Relaxed structures from a DFT study of one Ta atom on free-standing monolayer 1H-MoS2 with a vacancy of one Mo and three of its S neighbours (cut from the upper face)

They can include metastable forms and reference structures, such as a clean host or a free molecule. Learned potentials proposed many of the starting structures, and made any amorphous part.

A slab (Mo26S51Ta, net moment 3 μB), relaxed in r2SCAN+rVV10:
78
Lattice="14.2758 8.2421 0 -14.2758 8.2421 0 0 0 17" pbc="T T F"
S -1.601 4.676 6.829
S 9.421 7.29 6.827
S 0.047 1.746 6.95
S -3.217 1.859 6.864
S 1.602 4.571 6.937
S -3.159 12.81 6.936
S -1.498 15.568 6.946
S -4.81 4.562 7.002
S 4.736 4.58 6.981
S 7.89 4.559 6.958
S -6.384 7.314 7.029
S 3.163 7.347 6.988
S 6.303 7.347 6.973
S -3.21 7.351 6.973
S -0.003 7.371 6.958
S -11.12 10.033 6.984
S -7.957 10.06 7.006
S -4.781 10.071 6.988
S -1.598 10.093 6.981
S 1.585 10.103 7.006
S 4.749 10.114 7.029
S 7.92 10.127 7.002
S 0.026 12.857 6.982
S -7.983 4.609 7.071
S -9.598 7.335 7.056
S 3.125 12.888 7.056
Mo -1.56 2.828 8.333
Mo 11.041 8.182 8.329
Mo -4.708 2.718 8.524
Mo 1.573 2.758 8.483
Mo 4.733 2.76 8.548
Mo -3.183 5.49 8.495
Mo -0.015 5.498 8.465
Mo 3.151 5.502 8.532
Mo 6.327 5.505 8.522
Mo 9.506 5.506 8.464
Mo -1.604 8.252 8.522
Mo 1.574 8.257 8.542
Mo 7.928 8.253 8.495
Mo -6.364 10.993 8.542
Mo -3.19 11.004 8.531
Mo -0.023 11.007 8.548
Mo -1.602 13.742 8.482
Mo -9.583 5.533 8.629
Mo -6.36 5.493 8.599
Mo -7.963 8.245 8.583
Mo -4.78 8.249 8.556
Mo -11.127 8.304 8.62
Mo 4.741 8.257 8.556
Mo 3.153 11.016 8.582
Mo 6.339 11.004 8.599
Mo 1.521 13.728 8.619
Ta 13.668 8.586 8.777
S -12.988 7.5 9.767
S -1.565 4.52 9.993
S 9.577 7.338 9.991
S -2.5 1.443 10.062
S 3.091 1.9 10.119
S -4.707 4.533 10.094
S 1.514 4.556 10.053
S 4.744 4.6 10.091
S 7.937 4.607 10.061
S -6.352 7.339 10.136
S -3.175 7.307 10.079
S -0.022 7.307 10.061
S 3.149 7.325 10.101
S 6.359 7.338 10.078
S -7.951 10.101 10.112
S -4.769 10.094 10.101
S -1.612 10.076 10.091
S 1.552 10.078 10.111
S 4.743 10.075 10.136
S 7.996 10.051 10.093
S -3.188 12.895 10.051
S -0.098 12.86 10.118
S -7.956 4.593 10.163
S -9.574 7.399 10.173
S 3.081 12.835 10.172

A slab (Mo26S51Ta, net moment 1 μB), relaxed in r2SCAN+rVV10:
78
Lattice="14.2758 8.2421 0 -14.2758 8.2421 0 0 0 17" pbc="T T F"
Ta -1.633 13.915 6.172
S -3.176 1.882 7.577
S -1.59 4.59 7.639
S 9.48 7.338 7.556
S -3.156 12.769 7.617
S 0.041 12.827 7.612
S -7.935 4.609 7.722
S -4.761 4.6 7.704
S 1.637 4.559 7.676
S 4.764 4.585 7.695
S 7.912 4.572 7.653
S -9.546 7.343 7.71
S -6.341 7.327 7.709
S -3.169 7.326 7.695
S 0.019 7.314 7.689
S 3.192 7.332 7.693
S 6.338 7.344 7.669
S -11.08 10.05 7.671
S -1.565 10.048 7.675
S -7.916 10.077 7.694
S -4.749 10.052 7.691
S 1.618 10.063 7.683
S 4.777 10.095 7.694
S 7.938 10.114 7.68
S 3.185 12.866 7.691
S -1.442 15.623 7.69
S 0.067 1.538 8.197
Mo 11.083 8.249 9.032
Mo -1.573 2.768 9.13
Mo 9.534 5.521 9.15
Mo -4.723 2.749 9.222
Mo 1.664 2.779 9.228
Mo -3.155 5.5 9.25
Mo 0.018 5.465 9.228
Mo 6.359 5.512 9.225
Mo -1.573 8.233 9.241
Mo 1.605 8.24 9.245
Mo 4.775 8.258 9.246
Mo 7.956 8.251 9.197
Mo -6.322 11 9.236
Mo -3.146 10.975 9.231
Mo 0.014 10.98 9.218
Mo 3.183 11.004 9.24
Mo -1.576 13.718 9.168
Mo 1.573 13.746 9.23
Mo -9.538 5.53 9.266
Mo -6.337 5.505 9.273
Mo 3.191 5.51 9.26
Mo -4.748 8.241 9.261
Mo -11.109 8.296 9.261
Mo -7.922 8.254 9.256
Mo -9.496 10.999 9.252
Mo 6.357 11.006 9.257
S 1.17 15.797 10.117
S 9.628 7.34 10.7
S 11.26 9.964 10.699
S -3.158 12.893 10.743
S 3.152 1.855 10.828
S -1.55 4.514 10.767
S -7.939 4.595 10.82
S -4.727 4.561 10.806
S 1.582 4.57 10.807
S 4.79 4.596 10.803
S 7.976 4.618 10.754
S -6.339 7.338 10.826
S -3.151 7.323 10.812
S 0.014 7.303 10.787
S 3.193 7.341 10.811
S 6.39 7.344 10.781
S -9.562 7.389 10.814
S -7.903 10.095 10.802
S -4.734 10.093 10.802
S -1.559 10.078 10.792
S 1.594 10.083 10.791
S 4.768 10.091 10.808
S 7.976 10.066 10.78
S -0.034 12.881 10.761
S 3.11 12.856 10.799

A slab (Mo26S51Ta, net moment 3 μB), relaxed in r2SCAN+rVV10:
78
Lattice="14.2758 8.2421 0 -14.2758 8.2421 0 0 0 17" pbc="T T F"
Ta -1.427 0.824 6.409
S -3.34 1.928 7.115
S -1.594 4.693 7.267
S 9.413 7.276 7.267
S 0.225 1.878 7.357
S -4.814 4.634 7.417
S 1.679 4.64 7.355
S 4.785 4.584 7.448
S -3.189 7.341 7.44
S 6.323 7.333 7.44
S 0.024 7.366 7.42
S -11.004 10.048 7.389
S -1.578 10.048 7.448
S 7.855 10.094 7.417
S -3.18 12.71 7.355
S 0.072 12.748 7.389
S -6.367 12.78 7.42
S -1.516 15.35 7.355
S -7.98 4.607 7.491
S -9.574 7.333 7.476
S -6.369 7.328 7.471
S 3.202 7.351 7.455
S -4.765 10.036 7.455
S -7.907 10.056 7.461
S 1.613 10.062 7.461
S 4.745 10.094 7.471
S 3.138 12.866 7.476
Mo -1.582 2.825 8.669
Mo 11.038 8.2 8.669
Mo -4.785 2.762 8.905
Mo 1.692 2.809 8.871
Mo -3.159 5.474 8.946
Mo 0.021 5.482 8.899
Mo 7.955 8.24 8.945
Mo -1.588 13.614 8.87
Mo -4.738 13.725 8.899
Mo -9.574 5.527 9.041
Mo -6.361 5.504 9.024
Mo 3.194 5.512 8.993
Mo 6.362 5.499 8.994
Mo -7.943 8.243 9.026
Mo -4.766 8.224 9.023
Mo -1.581 8.225 8.994
Mo 1.605 8.237 9.01
Mo -11.147 8.302 9.007
Mo 4.77 8.258 9.023
Mo -9.488 10.991 8.999
Mo -6.331 10.975 9.01
Mo -3.176 10.962 8.993
Mo 0.014 10.963 8.999
Mo 3.166 10.999 9.026
Mo 6.328 10.999 9.024
Mo 1.513 13.745 9.006
S -13.206 7.625 9.747
S -2.99 1.726 10.229
S -1.51 4.448 10.414
S 9.668 7.326 10.413
S 3.103 1.86 10.537
S -4.724 4.532 10.52
S 1.553 4.544 10.499
S -3.154 7.272 10.545
S 0.006 7.269 10.519
S 6.401 7.338 10.545
S 7.989 10.067 10.52
S -6.293 12.844 10.519
S -3.159 12.867 10.498
S -0.06 12.866 10.537
S -7.958 4.594 10.585
S 4.78 4.584 10.557
S -6.356 7.32 10.591
S 3.186 7.319 10.574
S -9.607 7.392 10.573
S -7.922 10.08 10.575
S -4.746 10.065 10.574
S -1.58 10.053 10.557
S 1.585 10.063 10.575
S 4.758 10.086 10.591
S 3.071 12.865 10.573

A slab (Mo26S51Ta, net moment 3 μB), relaxed in r2SCAN+rVV10:
78
Lattice="14.2758 8.2421 0 -14.2758 8.2421 0 0 0 17" pbc="T T F"
S -1.6 4.485 6.825
S 1.598 4.486 6.825
S -3.176 7.315 6.842
S -0.001 7.304 6.827
S 3.174 7.315 6.842
S -0.001 1.58 6.926
S -4.77 4.563 6.862
S 4.768 4.563 6.862
S -9.605 7.32 6.922
S -6.365 7.331 6.869
S 6.363 7.331 6.869
S 9.603 7.32 6.922
S -11.129 9.987 6.892
S 11.127 9.987 6.892
S -7.929 10.077 6.877
S -4.74 10.103 6.874
S -1.577 10.123 6.862
S 1.575 10.123 6.862
S 4.738 10.103 6.874
S 7.927 10.077 6.877
S -6.3 12.844 6.901
S 6.298 12.844 6.901
S -3.088 12.932 6.955
S 3.086 12.932 6.955
S -0.001 13.08 6.966
Mo -1.568 2.67 8.388
Mo 1.566 2.67 8.388
Mo -0.001 5.428 8.362
Mo -6.35 5.498 8.426
Mo -3.162 5.467 8.397
Mo 3.16 5.467 8.397
Mo 6.349 5.498 8.426
Mo -7.947 8.249 8.437
Mo -4.752 8.244 8.41
Mo -1.581 8.238 8.385
Mo 1.579 8.238 8.385
Mo 4.75 8.244 8.409
Mo 7.945 8.249 8.437
Mo -9.524 10.981 8.428
Mo -6.336 10.996 8.435
Mo -3.152 11.015 8.442
Mo -0.001 11.038 8.431
Mo 3.15 11.015 8.442
Mo 6.334 10.996 8.435
Mo 9.522 10.981 8.428
Mo -9.555 5.519 8.488
Mo 9.553 5.519 8.488
Mo -11.148 8.219 8.514
Mo 11.146 8.219 8.514
Mo -1.565 13.825 8.591
Mo 1.563 13.826 8.591
Ta -0.001 16.373 8.603
S -1.551 4.503 9.93
S 1.549 4.503 9.93
S -3.152 7.31 9.946
S -0.001 7.281 9.919
S 3.15 7.31 9.946
S -3.132 1.842 9.991
S 3.131 1.842 9.991
S -7.927 4.582 9.999
S -4.748 4.581 9.968
S 4.746 4.581 9.968
S 7.925 4.582 9.999
S -6.337 7.334 9.975
S 6.335 7.334 9.975
S -9.524 7.365 10.038
S 9.522 7.365 10.038
S -7.934 10.08 9.985
S -4.745 10.068 9.979
S -1.566 10.06 9.961
S 1.565 10.06 9.961
S 4.743 10.068 9.979
S 7.932 10.08 9.985
S -3.158 12.816 10.063
S -0.001 12.813 10.083
S 3.156 12.816 10.063
S -12.684 7.404 10.175
S 12.682 7.403 10.175

A slab (Mo26S51Ta, net moment 3 μB), relaxed in r2SCAN+rVV10:
78
Lattice="14.2758 8.2421 0 -14.2758 8.2421 0 0 0 17" pbc="T T F"
S -0.005 1.835 6.801
S 12.684 7.329 6.801
S -12.693 7.328 6.913
S -3.19 1.841 6.959
S 3.18 1.84 6.988
S -1.606 4.584 6.989
S 1.599 4.568 7.003
S -9.507 7.347 7.019
S 9.503 7.34 6.989
S -3.157 12.815 7.002
S -0.003 12.81 6.988
S 3.159 12.801 7.019
S -7.927 4.576 7.082
S -4.765 4.571 7.082
S 4.756 4.566 7.086
S 7.915 4.57 7.069
S -6.342 7.329 7.097
S -3.175 7.334 7.088
S 0 7.344 7.069
S 3.17 7.326 7.092
S 6.337 7.324 7.088
S -7.942 10.077 7.093
S -4.76 10.076 7.091
S -1.577 10.082 7.086
S 1.577 10.081 7.093
S 4.758 10.069 7.097
S 7.935 10.083 7.082
Ta -0.071 0.041 8.334
Mo -1.524 2.692 8.453
Mo 1.507 2.683 8.477
Mo -11.151 8.238 8.507
Mo 11.182 8.216 8.453
Mo -1.57 13.837 8.476
Mo 1.566 13.78 8.507
Mo -4.718 2.723 8.614
Mo 4.718 2.733 8.631
Mo -9.555 5.516 8.587
Mo -6.344 5.49 8.644
Mo -3.161 5.473 8.614
Mo -0.005 5.456 8.565
Mo 3.156 5.467 8.621
Mo 6.344 5.489 8.639
Mo 9.549 5.518 8.565
Mo -7.949 8.241 8.637
Mo -1.582 8.245 8.639
Mo 1.58 8.243 8.644
Mo 7.955 8.243 8.614
Mo -6.349 10.994 8.644
Mo -3.157 11.017 8.621
Mo -0.008 11.032 8.631
Mo 3.164 11.005 8.637
Mo 6.349 10.99 8.644
Mo -4.755 8.246 8.652
Mo 4.757 8.237 8.652
S -2.949 1.702 10.071
S 2.975 1.734 10.095
S -1.534 4.453 10.097
S 1.518 4.455 10.108
S -9.625 7.344 10.13
S 9.652 7.344 10.097
S -3.099 12.941 10.108
S 3.103 12.905 10.13
S -0.014 13.041 10.095
S -4.728 4.547 10.183
S -7.967 4.6 10.178
S 4.734 4.56 10.188
S 7.973 4.608 10.167
S -6.356 7.326 10.199
S -3.158 7.301 10.191
S -0.004 7.275 10.167
S 3.157 7.298 10.195
S 6.373 7.326 10.191
S -7.961 10.073 10.192
S -4.742 10.101 10.195
S -1.582 10.104 10.188
S 1.571 10.1 10.192
S 4.753 10.084 10.199
S 7.973 10.063 10.183

A slab (Mo26S51Ta, net moment 3 μB), relaxed in r2SCAN+rVV10:
78
Lattice="14.2758 8.2421 0 -14.2758 8.2421 0 0 0 17" pbc="T T F"
S -3.287 1.908 6.772
S 0.001 1.825 6.93
S -1.596 4.546 6.932
S -4.834 4.619 6.934
S 9.518 7.335 6.894
S 7.844 10.13 6.919
S -8.012 4.632 7.036
S 1.581 4.574 6.984
S 4.741 4.589 7.015
S 7.948 4.604 7.025
S -3.191 7.33 7.022
S -0.026 7.308 7.043
S 3.136 7.341 7.026
S 6.302 7.347 6.984
S -6.388 7.355 7.03
S -11.104 10.02 7.002
S -7.933 10.093 7.033
S -4.757 10.09 7.048
S 4.686 10.122 7.023
S -3.136 12.831 7.031
S -1.533 15.584 7.026
S -9.62 7.34 7.057
S -1.599 10.09 7.063
S 1.544 10.093 7.061
S 0.01 12.881 7.07
S 3.078 12.935 7.082
Mo -1.749 2.623 8.373
Mo 11.061 8.45 8.362
Mo 9.481 11.001 8.413
Mo 1.605 2.713 8.493
Mo -3.196 5.432 8.514
Mo 9.561 5.562 8.55
Mo 7.941 8.287 8.478
Ta 0.041 0.083 8.551
Mo 4.747 2.758 8.576
Mo -0.033 5.423 8.556
Mo -9.582 5.54 8.625
Mo -6.382 5.507 8.564
Mo 3.149 5.496 8.569
Mo 6.34 5.527 8.555
Mo -11.172 8.239 8.634
Mo -4.779 8.24 8.588
Mo -1.61 8.226 8.595
Mo 1.556 8.236 8.599
Mo -7.967 8.265 8.595
Mo 4.733 8.27 8.566
Mo -6.346 11.016 8.591
Mo -3.182 11.01 8.617
Mo -0.02 11.01 8.63
Mo 3.122 11.031 8.609
Mo 6.303 11.021 8.554
Mo -1.582 13.755 8.583
Mo 1.534 13.841 8.67
S -1.649 4.349 10.025
S 9.619 7.506 10.014
S 7.98 10.092 10.033
S 3.123 1.846 10.131
S -4.751 4.499 10.052
S 1.539 4.497 10.093
S 4.756 4.604 10.118
S 7.954 4.649 10.11
S -6.369 7.326 10.138
S -3.195 7.251 10.114
S -0.034 7.26 10.132
S 3.161 7.324 10.134
S 6.376 7.379 10.082
S 12.711 8.944 10.132
S -7.946 10.103 10.141
S 4.74 10.096 10.13
S 6.319 12.834 10.135
S -3.17 12.901 10.138
S -12.775 7.433 10.228
S -9.567 7.379 10.178
S -4.777 10.078 10.152
S -1.609 10.059 10.165
S 1.564 10.071 10.164
S -0.039 12.873 10.177
S 3.101 12.867 10.191

A slab (Mo26S51Ta, net moment 3 μB), relaxed in r2SCAN+rVV10:
78
Lattice="14.2758 8.2421 0 -14.2758 8.2421 0 0 0 17" pbc="T T F"
S 0.07 1.796 6.825
S -1.522 15.523 6.825
S -1.598 4.566 6.937
S 9.521 7.341 6.937
S 11.097 10.076 6.917
S -4.781 4.565 7.039
S 1.617 4.553 6.961
S 4.763 4.572 7.014
S -3.185 7.314 7.021
S 0.005 7.327 7.001
S 3.184 7.329 7.025
S 6.347 7.341 7.021
S -11.115 10.031 7.009
S -7.935 10.06 7.031
S -4.756 10.06 7.025
S -1.58 10.07 7.014
S 1.594 10.081 7.031
S 7.93 10.097 7.039
S -6.344 12.813 7.001
S -3.136 12.805 6.961
S 0.03 12.849 7.009
S -9.601 7.331 7.07
S -6.37 7.314 7.054
S 4.756 10.099 7.054
S 6.306 12.842 7.081
S 3.125 12.889 7.07
Mo -1.52 2.682 8.409
Mo 11.192 8.216 8.409
Ta 14.178 8.297 8.398
Mo 1.544 2.72 8.486
Mo 0.003 5.449 8.511
Mo -4.719 13.755 8.511
Mo -1.585 13.784 8.486
Mo 4.748 2.745 8.571
Mo -6.351 5.489 8.615
Mo -3.161 5.462 8.558
Mo 3.171 5.477 8.562
Mo 6.355 5.498 8.565
Mo -7.961 8.244 8.603
Mo -4.761 8.233 8.59
Mo -1.586 8.229 8.565
Mo 1.587 8.235 8.574
Mo 4.764 8.246 8.59
Mo 7.964 8.246 8.558
Mo -11.181 8.262 8.612
Mo -6.339 10.99 8.574
Mo -3.159 10.997 8.563
Mo -0.005 10.997 8.571
Mo 3.155 11.012 8.603
Mo 6.345 10.995 8.615
Mo 9.56 10.963 8.57
Mo 1.529 13.791 8.612
Mo 4.701 13.768 8.638
S -1.533 4.448 10.045
S 9.655 7.343 10.045
S 11.328 9.942 10.034
S 3.086 1.852 10.108
S -4.721 4.544 10.138
S 1.537 4.505 10.077
S 4.763 4.578 10.123
S 7.973 4.605 10.098
S -3.157 7.293 10.126
S -0.003 7.274 10.098
S 3.167 7.306 10.13
S 6.38 7.327 10.126
S -7.94 10.088 10.137
S -4.745 10.086 10.131
S -1.585 10.067 10.123
S 1.568 10.071 10.137
S 7.979 10.056 10.138
S -3.135 12.897 10.078
S -0.062 12.883 10.108
S 1.368 15.693 10.075
S -6.353 7.332 10.158
S -9.592 7.383 10.175
S 4.748 10.075 10.158
S 6.325 12.83 10.173
S 3.085 12.855 10.175
